Relaxed surfaces of CaSrFe2O5 (P212121)

Miller indices refer to the conventional cell with roughly a = 5.5 Å, b = 15.1 Å, c = 5.6 Å. A slab's termination, or an adsorbate's site, needn't be the most stable one. Unless it was free, the lattice is the bulk crystal's, which may come from another functional.

A (001) slab (8 Ca, 16 Fe, 40 O and 8 Sr atoms), relaxed in r2SCAN with the first 20 atoms held:
72
Lattice="5.4677 0 0 0 15.0632 0 0 0 26.7683" pbc="T T F"
O 1.137 7.454 6.77
O 1.146 14.978 6.847
O 4.843 3.892 7.211
Fe 3.089 3.789 7.567
O 2.851 9.609 7.563
Sr 5.393 9.253 7.715
O 3.085 12.978 7.73
Fe 2.536 7.643 7.9
Sr 0.097 1.778 8.017
Ca 0.151 5.837 8.004
Ca 5.372 13.482 7.952
Fe 2.551 14.883 7.974
O 2.516 5.405 8.149
O 2.667 2.127 8.238
Fe 2.548 11.287 8.246
O 0.674 11.442 8.654
O 4.147 7.615 9.11
O 4.124 14.96 9.238
O 1.422 7.743 9.424
O 1.382 14.857 9.485
O 3.354 11.111 9.97
O 0.002 5.392 10.307
Fe 5.204 11.259 10.308
Ca 2.798 1.556 10.538
O 5.336 2.091 10.488
Sr 2.771 5.824 10.547
Fe 5.433 7.503 10.665
Fe 5.427 0.08 10.78
Ca 2.628 9.113 10.913
Sr 2.684 13.315 10.886
O 0.182 9.613 10.971
Fe 0.285 3.774 11.137
O 5.402 12.92 11.088
O 2.146 3.601 11.47
O 4.004 7.425 12
O 3.982 0.189 12.074
O 1.269 7.3 12.178
O 1.251 0.072 12.314
O 4.864 3.938 12.79
Fe 3.02 3.723 13.15
O 2.724 9.729 13.2
O 2.845 13.022 13.324
Ca 5.322 13.434 13.306
Sr 5.446 9.231 13.386
Fe 2.699 7.374 13.499
Fe 2.73 0.048 13.604
Sr 0.057 1.739 13.786
O 2.544 5.365 13.846
Ca 0.109 5.95 13.797
O 2.698 2.067 13.902
Fe 2.456 11.367 13.999
O 0.586 11.476 14.288
O 4.143 7.634 14.74
O 4.231 14.819 14.806
O 1.409 7.623 14.985
O 1.483 0.091 15.439
O 3.374 11.258 15.692
O 4.867 2.844 15.833
Fe 5.265 11.278 16.006
Ca 2.619 9.132 16.174
Ca 2.95 1.795 16.308
O 0.077 5.707 16.32
Sr 2.829 5.763 16.334
Fe 5.251 7.697 16.336
Fe 5.338 14.751 16.349
O 0.333 9.592 16.484
Sr 2.702 13.402 16.718
O 0.174 12.912 16.776
Fe 0.307 3.953 16.868
O 2.027 3.646 17.19
O 3.776 7.711 17.399
O 4.046 0.191 17.488
